Relaxed structures from a DFT study of the (221) twin boundary in MnP-type NiSi

They can include metastable forms and reference structures, such as a clean host or a free molecule. Learned potentials proposed many of the starting structures, and made any amorphous part.

One form of the boundary (74 Ni and 74 Si atoms), relaxed in r2SCAN:
148
Lattice="6.1081 0 0 -1.8314 11.4841 0 0 0 25.3464" pbc="T T T"
Ni 0.77 1.286 0.303
Si 4.34 10.539 0.342
Ni 2.925 6.358 0.406
Si 4.621 2 0.674
Si 2.168 2.972 0.758
Si 0.64 5.902 1.031
Ni 2.061 10.094 0.986
Ni -0.074 3.676 1.188
Ni -1.041 7.371 1.623
Si 4.313 5.101 1.704
Ni 2.902 0.983 1.819
Si 2.824 8.089 1.922
Si 0.37 9.083 2.187
Ni 2.059 4.664 2.283
Si 0.675 0.543 2.525
Ni 4.25 9.768 2.478
Ni 5.051 1.982 3.008
Ni 1.098 7.027 3.034
Si 2.475 11.197 3.048
Si 2.759 2.686 3.404
Si 0.392 3.701 3.584
Si 4.984 6.51 3.755
Ni 0.176 10.715 3.816
Ni 4.258 4.327 3.886
Si 2.525 5.806 4.249
Ni 3.327 7.997 4.184
Ni 1.002 1.707 4.575
Si 1.197 8.532 4.719
Si 4.405 9.887 4.81
Si 4.84 1.182 5.136
Ni 0.302 5.428 5.121
Ni 2.289 10.483 5.224
Ni 3.238 2.791 5.717
Si 2.481 0.492 5.77
Si -0.932 7.375 6.033
Ni -0.007 9.582 6.229
Si 4.735 4.451 6.417
Si 2.287 5.093 6.47
Ni 3.342 8.734 6.632
Ni 1.31 7.272 6.761
Si 0.207 1.414 6.989
Ni 0.789 3.596 7.048
Ni 3.836 6.38 7.622
Si 2.5 2.197 7.739
Si 2.188 10.567 7.655
Ni 0.027 11.457 7.845
Ni 4.731 2.772 8.115
Si -1.466 9.793 8.106
Si -0.116 6.869 8.424
Ni 0.706 9.097 8.613
Ni 1.713 5.474 8.796
Si 2.502 7.772 8.787
Ni 5.614 0.325 8.912
Si 3.995 4.762 9.196
Si 0.316 3.766 9.328
Ni 4.67 8.137 9.707
Si 1.798 0.878 9.844
Ni 2.582 3.112 9.821
Si 4.298 1.635 10.219
Ni 1.685 10.897 10.176
Ni -0.422 5.77 10.43
Si 3.918 10.22 10.596
Si 0.266 9.216 10.826
Ni 0.364 2.096 10.975
Si 1.819 6.239 10.976
Ni 2.512 8.487 11.032
Ni 3.527 4.797 11.566
Si 4.222 7.031 11.682
Ni -0.472 11.188 11.806
Si -0.346 4.08 11.953
Si 2.108 3.113 12.117
Ni 0.403 7.477 12.303
Si 3.623 0.138 12.383
Ni 4.355 2.388 12.46
Si -0.063 0.945 13.015
Ni 3.507 10.198 12.976
Ni 1.352 5.126 13.08
Si -0.345 9.484 13.348
Si 2.109 8.512 13.432
Ni 2.216 1.39 13.659
Si 3.637 5.582 13.704
Ni 4.351 7.808 13.861
Ni 5.318 4.113 14.297
Si -0.037 6.383 14.378
Ni 1.375 10.501 14.492
Si 1.452 3.395 14.595
Si 3.907 2.401 14.86
Ni 2.217 6.82 14.956
Ni 0.026 1.716 15.151
Si 3.602 10.941 15.198
Si 1.802 0.288 15.721
Ni 3.179 4.457 15.708
Ni -0.775 9.502 15.681
Si 1.518 8.798 16.077
Si 3.885 7.783 16.257
Si -0.707 4.974 16.428
Ni 4.1 0.769 16.489
Ni 0.019 7.158 16.559
Ni 0.949 3.487 16.857
Si 1.751 5.678 16.922
Ni 3.275 9.777 17.249
Si 3.08 2.952 17.392
Si -0.128 1.597 17.483
Ni 3.975 6.056 17.794
Si -0.563 10.302 17.81
Ni 1.988 1.001 17.897
Ni 1.039 8.693 18.39
Si 1.796 10.992 18.443
Si 5.209 4.109 18.706
Ni 4.284 1.902 18.902
Si 1.99 6.391 19.144
Si -0.458 7.033 19.09
Ni 0.935 2.75 19.305
Ni 2.966 4.212 19.434
Ni 3.488 7.888 19.721
Si 4.07 10.07 19.662
Si 2.089 0.917 20.328
Ni 0.441 5.104 20.295
Si 1.777 9.287 20.412
Ni 4.25 0.027 20.518
Si 5.743 1.691 20.78
Ni -0.455 8.712 20.788
Si 4.392 4.615 21.097
Ni 3.571 2.387 21.286
Si 1.774 3.712 21.46
Ni 2.564 6.01 21.469
Ni -1.337 11.159 21.585
Si 0.282 6.722 21.869
Si 3.961 7.718 22.001
Ni -0.394 3.347 22.38
Ni 1.695 8.372 22.494
Si 2.478 10.606 22.517
Ni 2.592 0.587 22.849
Si -0.021 9.849 22.892
Ni 4.699 5.714 23.103
Si 0.359 1.264 23.269
Si 4.011 2.268 23.499
Si 2.457 5.245 23.649
Ni 3.913 9.388 23.648
Ni 1.765 2.997 23.705
Ni 0.749 6.687 24.239
Si 0.055 4.453 24.355
Ni 4.749 0.296 24.479
Si 4.622 7.404 24.626
Si 2.168 8.371 24.79
Ni 3.874 4.007 24.976
Ni -0.078 9.096 25.133
Si 0.653 11.346 25.056

One form of the boundary (72 Ni and 72 Si atoms), relaxed in r2SCAN:
144
Lattice="6.1081 0 0 -1.8314 11.4841 0 0 0 24.7714" pbc="T T T"
Ni 0.718 1.446 0.213
Si 4.278 10.695 0.309
Ni 2.858 6.491 0.397
Si 4.574 2.186 0.55
Si 2.121 3.149 0.694
Ni 1.993 10.23 0.899
Si 0.572 6.061 1.032
Ni -0.127 3.839 1.115
Ni -1.132 7.496 1.642
Ni 2.87 1.131 1.669
Si 4.265 5.252 1.669
Si 2.732 8.227 1.908
Si 0.304 9.182 2.114
Ni 2.005 4.821 2.269
Si 0.657 0.677 2.415
Ni 4.171 9.915 2.457
Ni 5.032 2.141 2.877
Si 2.44 11.363 2.885
Ni 1.008 7.172 3.061
Si 2.731 2.824 3.259
Si 0.35 3.827 3.55
Ni 0.173 10.824 3.665
Ni 4.209 4.472 3.815
Si 4.937 6.734 3.894
Ni 3.187 8.17 4.127
Si 2.51 6.022 4.215
Ni 1.041 1.801 4.446
Si 0.995 8.731 4.84
Si 4.895 1.219 4.94
Si -1.471 9.742 4.881
Ni 2.462 10.495 4.952
Ni 0.274 5.482 5.119
Si 2.589 0.468 5.534
Ni 3.277 2.76 5.527
Ni -0.78 7.835 5.954
Si 4.792 4.349 6.246
Si 2.4 4.993 6.267
Ni 2.907 8.635 6.544
Si 0.286 1.305 6.739
Ni 0.856 3.497 6.745
Ni 3.946 6.253 7.398
Si 2.179 10.598 7.373
Si 2.533 2.103 7.506
Si -1.446 9.639 7.586
Ni 0.026 11.346 7.554
Ni 4.791 2.614 7.825
Si 0.084 6.708 7.8
Ni 0.716 8.925 8.016
Ni 1.775 5.306 8.516
Si 2.464 7.553 8.532
Ni 5.667 0.178 8.613
Si 4.043 4.606 8.908
Si 0.376 3.607 9.037
Ni 4.741 7.959 9.205
Si 1.853 0.746 9.556
Ni 2.643 2.977 9.568
Ni 1.727 10.732 9.81
Si 4.369 1.488 9.915
Ni -0.371 5.645 10
Si 4.001 10 10.2
Si 0.337 9.005 10.336
Ni 0.437 1.97 10.7
Si 1.871 6.091 10.681
Ni 2.586 8.332 10.727
Ni 3.59 4.666 11.264
Si 4.308 6.891 11.292
Ni -0.416 11.01 11.448
Si -0.293 3.996 11.629
Si 2.165 3.007 11.83
Ni 0.439 7.321 11.932
Si 1.858 11.48 12.002
Ni 4.424 2.261 12.124
Ni 3.559 10.038 12.598
Si -0.002 0.789 12.695
Ni 1.419 4.993 12.783
Si -0.297 9.298 12.935
Si 2.155 8.335 13.08
Ni 2.284 1.254 13.284
Si 3.705 5.424 13.418
Ni 4.404 7.645 13.5
Ni 5.408 3.989 14.028
Si 0.011 6.232 14.055
Ni 1.406 10.353 14.055
Si 1.545 3.257 14.294
Si 3.973 2.302 14.499
Ni 2.272 6.663 14.655
Ni 0.105 1.569 14.842
Si 3.62 10.807 14.801
Si 1.837 0.122 15.27
Ni -0.756 9.344 15.263
Ni 3.268 4.312 15.447
Si 1.545 8.66 15.645
Si 3.927 7.658 15.936
Ni 4.104 0.66 16.051
Ni 0.068 7.012 16.201
Si -0.661 4.75 16.28
Ni 1.09 3.314 16.512
Si 1.767 5.462 16.601
Ni 3.235 9.684 16.832
Si 3.281 2.753 17.226
Ni 1.815 0.989 17.338
Si 5.748 1.742 17.266
Si -0.618 10.265 17.326
Ni 4.002 6.002 17.504
Ni 1 8.724 17.912
Si 1.687 11.016 17.92
Ni 5.057 3.649 18.34
Si -0.516 7.135 18.632
Si 1.877 6.491 18.653
Ni 1.369 2.849 18.93
Ni 3.421 7.987 19.13
Si 3.991 10.179 19.125
Si 2.098 0.886 19.759
Ni 0.33 5.231 19.784
Ni 4.25 0.138 19.94
Si 1.744 9.381 19.892
Si 5.723 1.845 19.972
Si 4.193 4.776 20.186
Ni -0.514 8.87 20.211
Ni 3.561 2.56 20.402
Si 1.813 3.931 20.918
Ni 2.502 6.178 20.901
Ni -1.39 11.306 20.998
Si 0.234 6.878 21.294
Si 3.901 7.878 21.422
Ni -0.465 3.525 21.591
Si 2.424 10.738 21.941
Ni 1.634 8.507 21.953
Ni 2.55 0.753 22.196
Si -0.092 9.997 22.301
Ni 4.648 5.84 22.385
Si 0.276 1.484 22.586
Si 3.94 2.479 22.722
Ni 1.691 3.152 23.113
Si 2.406 5.393 23.067
Ni 3.839 9.514 23.085
Ni 0.687 6.818 23.65
Si -0.031 4.593 23.677
Ni 4.693 0.474 23.834
Si 4.57 7.488 24.015
Si 2.111 8.477 24.216
Ni 3.837 4.164 24.317
Si 2.418 0.004 24.388
Ni -0.147 9.223 24.509

One form of the boundary (76 Ni and 76 Si atoms), relaxed in r2SCAN:
152
Lattice="6.1081 0 0 -1.8314 11.4841 0 0 0 25.9515" pbc="T T T"
Ni 0.74 1.234 0.217
Si 4.297 10.485 0.283
Ni 2.888 6.302 0.351
Si 4.605 1.947 0.65
Si 2.123 2.931 0.704
Ni 2.024 10.035 0.935
Si 0.616 5.897 1.045
Ni -0.105 3.636 1.179
Si 4.295 5.086 1.648
Ni 2.874 0.894 1.739
Ni -1.089 7.323 1.662
Si 2.757 8.029 1.862
Si 0.355 9.016 2.175
Ni 2.032 4.634 2.271
Si 0.623 0.471 2.413
Ni 4.23 9.703 2.412
Ni 5.02 1.888 3.001
Si 2.4 11.072 3.019
Ni 1.06 7.002 3.103
Si 2.737 2.634 3.189
Si 0.308 3.678 3.545
Ni 0.153 10.704 3.722
Ni 4.151 4.251 3.753
Si 4.967 6.451 3.834
Ni 3.317 7.946 4.046
Si 2.522 5.748 4.291
Ni 1.149 1.701 4.481
Si 4.425 9.779 4.764
Si 5.266 0.725 4.983
Si 1.331 8.255 5.018
Ni 0.224 5.311 5.164
Ni 2.219 10.359 5.28
Ni 5.211 2.927 5.549
Si 2.903 2.875 5.726
Si 2.207 0.231 5.781
Si -0.762 7.207 6.257
Ni -0.039 9.493 6.323
Si 2.187 5.413 6.604
Ni 3.549 8.658 6.569
Ni 4.07 1.003 6.901
Si 4.936 4.668 6.927
Si 0.242 1.476 7.169
Ni 0.989 3.636 7.23
Ni 1.428 7.485 7.168
Si 2.236 10.344 7.745
Ni 3.861 6.425 7.873
Ni 0.033 11.46 7.975
Si 2.548 2.194 8.085
Si -1.451 9.756 8.256
Ni 4.837 2.808 8.484
Si -0.086 6.94 8.714
Ni 0.718 9.174 8.892
Ni 5.583 0.309 9.06
Ni 1.756 5.528 9.055
Si 2.547 7.81 9.143
Si 4.031 4.8 9.48
Si 0.388 3.844 9.61
Si 1.767 0.831 10.046
Ni 4.706 8.206 9.987
Ni 2.62 3.141 10.101
Si 4.327 1.632 10.496
Ni 1.714 10.926 10.491
Ni -0.384 5.826 10.717
Si 3.953 10.286 10.801
Si 0.301 9.259 11.116
Ni 0.406 2.148 11.213
Si 1.86 6.29 11.246
Ni 2.565 8.538 11.332
Ni 3.566 4.847 11.846
Si 4.267 7.074 11.981
Ni -0.442 11.235 12.055
Si -0.319 4.129 12.242
Si 2.14 3.163 12.376
Si 3.654 0.197 12.639
Ni 0.439 7.522 12.579
Ni 4.394 2.433 12.731
Ni 3.537 10.25 13.192
Si -0.02 0.999 13.259
Ni 1.389 5.182 13.327
Si -0.329 9.537 13.626
Si 2.153 8.553 13.68
Ni 2.253 1.449 13.911
Si 3.66 5.587 14.021
Ni 4.382 7.848 14.155
Ni 5.366 4.161 14.638
Si -0.018 6.398 14.624
Ni 1.402 10.59 14.715
Si 1.52 3.455 14.838
Si 3.922 2.468 15.151
Ni 2.244 6.85 15.247
Ni 0.046 1.781 15.388
Si 3.654 11.013 15.388
Si 1.877 0.412 15.995
Ni -0.743 9.597 15.976
Ni 3.217 4.482 16.079
Si 1.539 8.85 16.165
Si 3.969 7.806 16.521
Ni 4.124 0.78 16.698
Ni 0.126 7.233 16.728
Si -0.69 5.033 16.809
Ni 0.959 3.538 17.021
Si 1.755 5.736 17.267
Ni 3.128 9.783 17.457
Si -0.148 1.705 17.74
Si 2.946 3.229 17.994
Si -0.989 10.76 17.958
Ni 4.053 6.174 18.14
Ni 2.058 1.125 18.256
Ni -0.934 8.557 18.525
Si 1.374 8.609 18.702
Si 2.069 11.253 18.757
Si 5.039 4.277 19.233
Ni 4.316 1.991 19.299
Ni 0.727 2.826 19.545
Si 2.089 6.072 19.58
Si -0.659 6.816 19.903
Ni 0.207 10.481 19.877
Ni 2.849 4 20.144
Si 4.035 10.008 20.144
Ni 3.287 7.848 20.206
Si 2.041 1.14 20.721
Ni 0.416 5.059 20.849
Ni 4.244 0.024 20.951
Si 1.728 9.29 21.061
Si 5.727 1.728 21.232
Ni -0.561 8.676 21.459
Si 4.362 4.545 21.69
Ni 3.559 2.311 21.868
Ni 2.521 5.956 22.031
Ni -1.306 11.175 22.035
Si 1.73 3.675 22.119
Si 0.246 6.684 22.455
Si 3.888 7.64 22.586
Ni -0.429 3.279 22.963
Si 2.51 10.653 23.022
Ni 1.657 8.343 23.077
Ni 2.563 0.558 23.467
Si -0.051 9.852 23.472
Ni 4.661 5.658 23.693
Si 0.324 1.198 23.776
Si 3.976 2.225 24.091
Si 2.417 5.194 24.221
Ni 3.871 9.336 24.189
Ni 1.712 2.946 24.308
Ni 0.711 6.638 24.822
Ni 4.719 0.249 25.031
Si 0.01 4.41 24.957
Si 4.595 7.355 25.218
Si 2.137 8.321 25.351
Ni 3.837 3.963 25.555
Si 0.622 11.287 25.615
Ni -0.117 9.051 25.707

One form of the boundary (78 Ni and 78 Si atoms), relaxed in r2SCAN:
156
Lattice="6.1081 0 0 -1.8314 11.4841 0 0 0 26.2975" pbc="T T T"
Ni 0.816 1.196 0.247
Si 4.359 10.442 0.316
Ni 2.955 6.284 0.413
Si 4.676 1.915 0.676
Si 2.19 2.917 0.734
Si 0.672 5.863 1.022
Ni 2.096 9.995 0.974
Ni -0.045 3.614 1.157
Ni -1.028 7.294 1.639
Si 4.363 5.073 1.728
Ni 2.95 0.852 1.759
Si 2.818 7.99 1.922
Si 0.393 8.991 2.165
Ni 2.087 4.632 2.308
Si 0.703 0.433 2.446
Ni 4.254 9.67 2.46
Ni 5.062 1.821 3.049
Ni 1.079 6.984 3.091
Si 2.455 11.035 3.092
Si 2.795 2.623 3.155
Si 0.362 3.569 3.465
Ni 0.259 10.621 3.776
Ni 4.189 4.242 3.885
Si 4.982 6.609 3.913
Ni 3.178 8.035 4.223
Si 2.495 5.78 4.382
Ni 1.241 1.64 4.481
Si 4.43 9.895 4.728
Si 0.931 8.423 4.864
Ni 0.308 5.145 5.04
Si 5.322 0.688 5.093
Ni 2.241 10.243 5.451
Si 3.142 2.658 5.595
Ni 5.376 2.893 5.661
Si 2.209 0.187 5.876
Si 4.248 5.223 6.008
Ni -0.477 7.101 6.272
Ni -0.243 9.574 6.489
Si 3.82 8.509 6.611
Si 1.132 3.548 6.657
Si 1.689 5.931 6.785
Ni 4.09 0.974 6.986
Ni 1.698 8.157 7.113
Si 0.15 1.524 7.486
Ni 3.064 4.174 7.62
Ni -0.39 4.922 7.759
Ni 3.703 6.59 8.002
Si 2.202 10.384 7.953
Ni 1.793 0.015 8.093
Si 2.573 2.083 8.267
Si -1.505 9.859 8.527
Si -0.073 7.111 8.613
Ni 4.756 2.731 8.832
Ni 0.67 9.243 9.077
Ni 5.499 0.335 9.329
Ni 1.646 5.562 9.299
Si 2.399 7.777 9.407
Si 3.958 4.882 9.635
Si 0.283 3.887 9.876
Ni 4.639 8.207 10.095
Si 1.7 0.818 10.224
Ni 2.51 3.169 10.227
Si 4.196 1.643 10.759
Ni -0.47 5.894 10.84
Ni 1.642 10.932 10.76
Si 3.883 10.274 11.027
Si 0.21 9.252 11.302
Ni 0.331 2.159 11.394
Si 1.756 6.314 11.479
Ni 2.489 8.561 11.565
Ni 3.487 4.876 11.993
Si 4.209 7.106 12.123
Ni -0.511 11.257 12.263
Si -0.384 4.192 12.402
Si 2.064 3.192 12.545
Ni 0.357 7.544 12.804
Si 3.589 0.252 12.864
Ni 4.32 2.483 12.934
Ni 3.461 10.288 13.396
Si -0.082 1.042 13.465
Ni 1.322 5.201 13.561
Si -0.4 9.569 13.825
Si 2.087 8.567 13.882
Ni 2.181 1.49 14.122
Si 3.605 5.621 14.17
Ni 4.322 7.87 14.306
Ni 5.304 4.19 14.787
Si -0.087 6.411 14.877
Ni 1.327 10.632 14.908
Si 1.458 3.494 15.071
Si 3.884 2.494 15.314
Ni 2.189 6.852 15.457
Ni 0.023 1.814 15.608
Si 3.573 11.051 15.594
Si 1.822 0.449 16.24
Ni 3.198 4.5 16.24
Ni -0.785 9.663 16.198
Si 1.482 8.861 16.304
Si 3.915 7.915 16.614
Ni 4.017 0.864 16.925
Ni 0.088 7.242 17.034
Si -0.705 4.875 17.062
Ni 1.098 3.449 17.372
Si 1.782 5.704 17.531
Ni 3.036 9.844 17.63
Si -0.153 1.589 17.877
Si 3.346 3.061 18.012
Ni 3.969 6.339 18.189
Si -1.046 10.796 18.241
Ni 2.035 1.241 18.6
Si 1.135 8.826 18.744
Ni -1.1 8.591 18.809
Si 2.068 11.297 19.025
Si 0.029 6.261 19.157
Ni 4.754 4.383 19.421
Ni 4.52 1.91 19.637
Si 0.457 2.975 19.759
Si 3.144 7.936 19.805
Si 2.587 5.553 19.934
Ni 0.187 10.51 20.135
Ni 2.578 3.327 20.261
Si 4.127 9.96 20.635
Ni 1.213 7.31 20.768
Ni 4.667 6.562 20.908
Si 2.075 1.1 21.101
Ni 0.573 4.894 21.151
Ni 2.484 11.47 21.242
Si 1.704 9.401 21.416
Si 5.782 1.626 21.676
Si 4.35 4.373 21.762
Ni -0.479 8.753 21.981
Ni 3.606 2.241 22.226
Ni 2.631 5.923 22.448
Ni -1.223 11.149 22.477
Si 1.877 3.707 22.556
Si 0.318 6.602 22.784
Si 3.994 7.597 23.024
Ni -0.363 3.278 23.244
Ni 1.766 8.315 23.376
Si 2.577 10.666 23.372
Ni 2.635 0.552 23.909
Si 0.081 9.841 23.908
Ni 4.747 5.59 23.989
Si 0.394 1.21 24.176
Si 4.066 2.232 24.451
Ni 3.946 9.325 24.542
Si 2.521 5.171 24.628
Ni 1.787 2.923 24.714
Ni 0.79 6.608 25.142
Si 0.068 4.378 25.272
Ni 4.787 0.227 25.412
Si 4.66 7.292 25.551
Si 2.213 8.292 25.694
Ni 3.919 3.94 25.953
Si 0.688 11.232 26.013
Ni -0.043 9.001 26.083

The cleaved cell (72 Ni and 72 Si atoms), relaxed in r2SCAN:
144
Lattice="6.1081 0 0 -1.8314 11.4841 0 0 0 37.7714" pbc="T T F"
Ni -0.903 8 6.951
Si 3.131 4.327 7.218
Si 0.237 1.484 7.256
Ni 2.855 8.645 7.274
Ni 1.056 3.527 7.511
Si 2.696 1.928 7.65
Ni -0.055 11.371 7.796
Ni 3.893 6.297 7.967
Si 2.074 10.632 7.965
Si -1.544 9.739 8.106
Ni 4.716 2.664 8.348
Si 0.076 6.67 8.38
Ni 0.681 8.992 8.622
Ni 5.647 0.234 9.119
Ni 1.787 5.321 9.107
Si 2.401 7.543 9.127
Si 4.064 4.628 9.464
Si 0.295 3.649 9.601
Ni 4.703 8.007 9.762
Si 1.813 0.695 9.878
Ni 2.561 2.935 9.861
Si 4.287 1.513 10.394
Ni 1.723 10.738 10.369
Ni -0.377 5.678 10.562
Si 3.987 10.028 10.693
Si 0.306 9.04 10.892
Ni 0.422 1.937 11.151
Si 1.853 6.118 11.239
Ni 2.574 8.358 11.288
Ni 3.554 4.671 11.744
Si 4.295 6.921 11.816
Ni -0.444 11.058 11.901
Si -0.31 3.969 12.138
Si 2.152 2.992 12.221
Si 3.662 0.028 12.515
Ni 0.424 7.354 12.473
Ni 4.393 2.267 12.622
Ni 3.535 10.067 13.1
Si -0.023 0.809 13.181
Ni 1.39 4.991 13.282
Si -0.325 9.353 13.433
Si 2.132 8.372 13.619
Ni 2.243 1.282 13.753
Si 3.673 5.445 13.904
Ni 4.384 7.675 14.01
Ni 5.382 4.004 14.52
Si -0.015 6.242 14.552
Ni 1.389 10.388 14.569
Si 1.523 3.269 14.771
Si 3.936 2.318 14.983
Ni 2.244 6.679 15.162
Ni 0.079 1.596 15.332
Si 3.601 10.839 15.3
Si 1.813 0.159 15.762
Ni -0.783 9.377 15.762
Ni 3.242 4.329 15.93
Si 1.517 8.681 16.147
Si 3.902 7.687 16.435
Ni 4.076 0.685 16.544
Ni 0.04 7.032 16.694
Si -0.686 4.767 16.771
Ni 1.066 3.332 16.998
Si 1.741 5.476 17.1
Ni 3.206 9.713 17.329
Si 3.252 2.779 17.72
Ni 1.787 1.014 17.833
Si 5.722 1.768 17.751
Si -0.647 10.291 17.823
Ni 3.979 6.021 17.99
Ni 0.971 8.75 18.41
Si 1.658 11.042 18.415
Ni 5.028 3.668 18.833
Si 1.852 6.515 19.144
Si -0.543 7.154 19.12
Ni 1.341 2.875 19.422
Ni 3.393 8.011 19.62
Si 3.957 10.203 19.616
Si 2.071 0.912 20.249
Ni 0.306 5.26 20.278
Ni 4.219 0.162 20.438
Si 1.717 9.403 20.39
Si 5.699 1.861 20.46
Si 4.17 4.8 20.672
Ni -0.538 8.897 20.686
Ni 3.539 2.583 20.881
Si 1.798 3.96 21.405
Ni 2.483 6.203 21.388
Ni -1.414 11.327 21.491
Si 0.225 6.914 21.784
Si 3.884 7.904 21.906
Ni -0.476 3.543 22.069
Si 2.41 10.761 22.44
Ni 1.624 8.535 22.457
Ni 2.54 0.775 22.673
Si -0.104 10.016 22.778
Ni 4.641 5.858 22.855
Si 0.262 1.506 23.076
Si 3.932 2.496 23.202
Si 2.4 5.41 23.548
Ni 1.688 3.17 23.597
Ni 3.832 9.541 23.578
Si -0.036 4.624 24.139
Ni 0.683 6.845 24.141
Ni 4.68 0.49 24.339
Si 4.56 7.515 24.461
Si 2.122 8.489 24.727
Ni 3.834 4.17 24.798
Si 2.42 0 24.87
Ni -0.139 9.239 24.984
Ni 0.717 1.444 25.449
Ni 2.872 6.499 25.624
Si 4.271 10.703 25.571
Si 4.585 2.185 25.849
Si 2.137 3.136 25.94
Ni 1.986 10.227 26.181
Ni -0.113 3.84 26.31
Si 0.622 6.088 26.304
Ni -1.1 7.515 26.804
Ni 2.872 1.12 26.909
Si 4.312 5.294 26.9
Si 2.738 8.164 27.231
Si 0.306 9.18 27.371
Ni 2.075 4.85 27.499
Si 0.62 0.673 27.663
Ni 4.149 9.89 27.701
Ni 5.015 2.102 28.221
Si 2.437 11.352 28.186
Ni 0.985 7.189 28.401
Si 2.772 2.84 28.484
Si 0.425 3.757 28.57
Ni 0.192 10.89 28.872
Ni 4.252 4.505 29.033
Si 4.868 6.759 29.066
Ni 3.066 8.093 29.497
Ni 1.11 1.787 29.697
Si 2.506 5.865 29.686
Ni 0.331 5.394 30.045
Si 0.854 8.898 29.981
Si -1.493 9.585 30.056
Ni 2.478 10.446 30.232
Si 5.223 1.01 30.406
Ni 3.574 2.606 30.546
Si 2.756 0.564 30.762
Si -0.472 3.419 30.821

The cleaved cell (72 Ni and 72 Si atoms), relaxed in r2SCAN:
144
Lattice="6.1081 0 0 -1.8314 11.4841 0 0 0 37.7714" pbc="T T F"
Si -0.716 4.78 6.976
Si 3.048 4.301 7.195
Si 0.314 1.351 7.261
Ni 2.935 8.631 7.34
Ni 1.013 3.469 7.473
Si 2.718 1.874 7.711
Ni 0.022 11.293 7.892
Ni 3.972 6.268 8.025
Si 2.14 10.576 7.998
Si -1.468 9.678 8.123
Ni 4.769 2.685 8.302
Si 0.023 6.722 8.545
Ni 0.668 8.93 8.653
Ni 1.789 5.278 9.123
Si 2.397 7.492 9.123
Ni 5.67 0.238 9.163
Si 4.057 4.597 9.515
Si 0.304 3.62 9.643
Ni 4.677 8.02 9.796
Si 1.805 0.7 9.931
Ni 2.554 2.924 9.894
Si 4.293 1.514 10.408
Ni 1.709 10.736 10.379
Ni -0.396 5.652 10.653
Si 3.963 10.037 10.728
Si 0.287 9.039 10.928
Ni 0.41 1.928 11.203
Si 1.834 6.12 11.251
Ni 2.544 8.352 11.275
Ni 3.529 4.67 11.781
Si 4.266 6.926 11.86
Ni -0.458 11.047 11.942
Si -0.334 3.945 12.198
Si 2.136 2.983 12.26
Si 3.647 0.016 12.537
Ni 0.404 7.341 12.51
Ni 4.369 2.252 12.649
Ni 3.518 10.055 13.125
Si -0.043 0.799 13.223
Ni 1.379 4.983 13.301
Si -0.34 9.335 13.465
Si 2.121 8.358 13.636
Ni 2.229 1.271 13.786
Si 3.662 5.432 13.943
Ni 4.368 7.661 14.055
Ni 5.371 3.991 14.568
Si -0.026 6.23 14.587
Ni 1.373 10.376 14.593
Si 1.509 3.259 14.803
Si 3.921 2.309 15.015
Ni 2.23 6.67 15.189
Si 3.581 10.826 15.328
Ni 0.068 1.579 15.375
Si 1.802 0.144 15.791
Ni -0.799 9.366 15.792
Ni 3.22 4.322 15.967
Si 1.497 8.671 16.172
Si 3.879 7.678 16.476
Ni 4.058 0.676 16.572
Ni 0.017 7.026 16.725
Si -0.711 4.765 16.811
Ni 1.037 3.329 17.028
Si 1.718 5.473 17.132
Ni 3.183 9.704 17.352
Si 3.234 2.77 17.742
Si 5.697 1.761 17.799
Si -0.669 10.284 17.85
Ni 1.763 1.012 17.857
Ni 3.953 6.016 18.035
Ni 0.949 8.742 18.439
Si 1.633 11.034 18.438
Ni 5.003 3.665 18.871
Si 1.826 6.503 19.183
Si -0.566 7.151 19.156
Ni 1.326 2.878 19.452
Ni 3.365 8.008 19.649
Si 3.938 10.199 19.64
Si 2.051 0.912 20.274
Ni 0.277 5.254 20.325
Ni 4.207 0.168 20.448
Si 1.693 9.408 20.416
Si 5.681 1.871 20.498
Si 4.143 4.792 20.717
Ni -0.563 8.894 20.719
Ni 3.515 2.579 20.924
Ni 2.451 6.197 21.43
Si 1.765 3.947 21.451
Ni -1.436 11.334 21.511
Si 0.196 6.911 21.827
Si 3.854 7.9 21.929
Ni -0.505 3.539 22.125
Ni 1.591 8.543 22.483
Si 2.385 10.777 22.453
Ni 2.505 0.782 22.708
Si -0.124 10.037 22.8
Ni 4.614 5.851 22.899
Si 0.239 1.5 23.125
Si 3.903 2.483 23.246
Ni 1.652 3.169 23.65
Si 2.355 5.402 23.585
Ni 3.812 9.553 23.578
Si -0.074 4.6 24.224
Ni 0.651 6.841 24.188
Ni 4.662 0.482 24.361
Si 4.53 7.538 24.463
Si 2.092 8.517 24.739
Ni 3.789 4.166 24.826
Si 2.401 0.032 24.92
Ni -0.158 9.259 24.985
Ni 0.697 1.457 25.53
Ni 2.825 6.521 25.629
Si 4.254 10.696 25.597
Si 4.528 2.198 25.828
Si 2.092 3.164 26.053
Ni 1.97 10.247 26.201
Si 0.601 6.039 26.34
Ni -0.153 3.849 26.447
Ni -1.091 7.527 26.773
Si 4.209 5.289 26.853
Ni 2.838 1.128 26.988
Si 2.761 8.21 27.213
Si 0.311 9.208 27.4
Si 0.627 0.626 27.708
Ni 1.963 4.802 27.675
Ni 4.181 9.888 27.751
Ni 4.994 2.05 28.042
Si 2.455 11.344 28.194
Ni 1.046 7.208 28.315
Si 2.828 2.827 28.695
Si 0.317 3.609 28.908
Ni 4.263 4.524 28.924
Si 4.85 6.716 28.922
Ni 0.196 10.851 29.012
Ni 3.12 8.127 29.479
Ni 1.144 1.663 29.724
Si 2.574 5.926 29.702
Ni 0.368 5.54 29.931
Si 0.948 8.79 30.015
Si -1.528 9.735 30.147
Ni 2.427 10.429 30.226
Ni 4.744 2.591 30.375
Si 3.173 0.963 30.465
Si 5.604 0.624 30.796
Ni -0.777 7.747 30.789
